Relaxed structures: Fm-3m PbSe(100) on P3m1 CuScS2(11-20)

2 cells of PbSe(100) on 1 of CuScS2(11-20), with [010] along [0001]; the film is strained by +5.0% and −2.6% in the plane and +0.0% along its normal. The learned potential PET-MAD placed the film on the substrate, for up to three pairs of terminations. DFT then relaxed up to 6 Å on each side of the interface, with the rest of the substrate held and the rest of the film rigid, and the same atoms of each slab alone.

The interface (12 Cu, 16 Pb, 24 S, 12 Sc and 16 Se atoms), relaxed in r2SCAN+rVV10:
80
Lattice="5.9824 0 0 0 6.4514 0 0 0 60.48" pbc="T T F"
S 2.244 3.056 7.918
S 4.952 5.465 7.992
Sc 3.538 1.044 8.366
Cu 0.232 3.691 8.579
Sc 3.498 4.257 9.746
S 5.122 2.169 9.914
Cu 5.872 6.39 9.864
S 2.14 6.4 10.003
Sc 3.535 1.073 11.847
S 2.211 3.226 11.77
Cu 5.947 3.249 11.803
S 5.053 5.377 11.795
S 2.18 0 13.644
Cu 5.912 0 13.644
S 5.083 2.151 13.644
Sc 3.53 4.301 13.644
Sc 3.53 1.075 15.506
S 2.18 3.226 15.506
Cu 5.912 3.226 15.506
S 5.083 5.376 15.506
S 2.18 0 17.369
Cu 5.912 0 17.369
S 5.083 2.151 17.369
Sc 3.53 4.301 17.369
Sc 3.53 1.075 19.231
S 2.18 3.226 19.231
Cu 5.912 3.226 19.231
S 5.083 5.376 19.231
S 2.18 0 21.093
Cu 5.912 0 21.093
S 5.083 2.151 21.093
Sc 3.53 4.301 21.093
Sc 3.53 1.075 22.956
S 2.18 3.226 22.956
Cu 5.912 3.226 22.956
S 5.083 5.376 22.956
S 2.189 0.002 24.813
Cu 5.921 0.01 24.805
S 5.085 2.156 24.81
Sc 3.53 4.304 24.797
Sc 3.554 1.08 26.694
S 2.193 3.211 26.676
Cu 5.929 3.242 26.682
S 5.078 5.382 26.669
S 2.134 6.331 28.414
Cu 5.864 0.04 28.51
S 5.064 2.19 28.484
Sc 3.583 4.278 28.451
Se 5.132 5.572 30.66
Se 2.345 3.362 30.935
Pb 2.322 6.316 31.099
Pb 5.499 2.777 31.192
Pb 2.493 3.292 34.147
Se 5.473 3.271 34.285
Pb 5.453 6.203 34.285
Se 2.496 6.278 34.302
Se 2.486 3.128 37.264
Pb 5.478 3.128 37.264
Pb 2.486 6.354 37.264
Se 5.478 6.354 37.264
Pb 2.486 3.128 40.335
Se 5.478 3.128 40.335
Se 2.486 6.354 40.335
Pb 5.478 6.354 40.335
Se 2.486 3.128 43.407
Pb 5.478 3.128 43.407
Pb 2.486 6.354 43.407
Se 5.478 6.354 43.407
Pb 2.486 3.128 46.478
Se 5.478 3.128 46.478
Se 2.486 6.354 46.478
Pb 5.478 6.354 46.478
Se 2.491 3.013 49.657
Pb 5.481 3.127 49.655
Se 5.482 6.239 49.657
Pb 2.49 6.353 49.655
Pb 5.478 0.07 52.544
Pb 2.486 3.296 52.544
Se 5.48 2.946 52.567
Se 2.489 6.172 52.567

The strained slab of Fm-3m PbSe(100) alone (16 Pb and 16 Se atoms), relaxed in r2SCAN+rVV10:
32
Lattice="5.9824 0 0 0 6.4514 0 0 0 34.56" pbc="T T F"
Pb 2.488 0.04 6.607
Se 2.49 2.917 6.586
Pb 5.479 3.266 6.607
Se 5.481 6.143 6.586
Se 5.482 2.995 9.491
Pb 2.489 3.121 9.491
Se 2.491 6.221 9.491
Pb 5.481 6.347 9.491
Se 2.486 3.115 12.672
Pb 5.478 3.115 12.672
Pb 2.486 6.341 12.672
Se 5.478 6.341 12.672
Pb 2.486 3.115 15.743
Se 5.478 3.115 15.743
Se 2.486 6.341 15.743
Pb 5.478 6.341 15.743
Se 2.486 3.115 18.814
Pb 5.478 3.115 18.814
Pb 2.486 6.341 18.814
Se 5.478 6.341 18.814
Pb 2.486 3.115 21.885
Se 5.478 3.115 21.885
Se 2.486 6.341 21.885
Pb 5.478 6.341 21.885
Se 2.491 3 25.065
Pb 5.481 3.115 25.062
Se 5.482 6.226 25.065
Pb 2.49 6.34 25.062
Pb 5.478 0.057 27.951
Se 5.48 2.933 27.974
Pb 2.486 3.283 27.951
Se 2.489 6.159 27.974
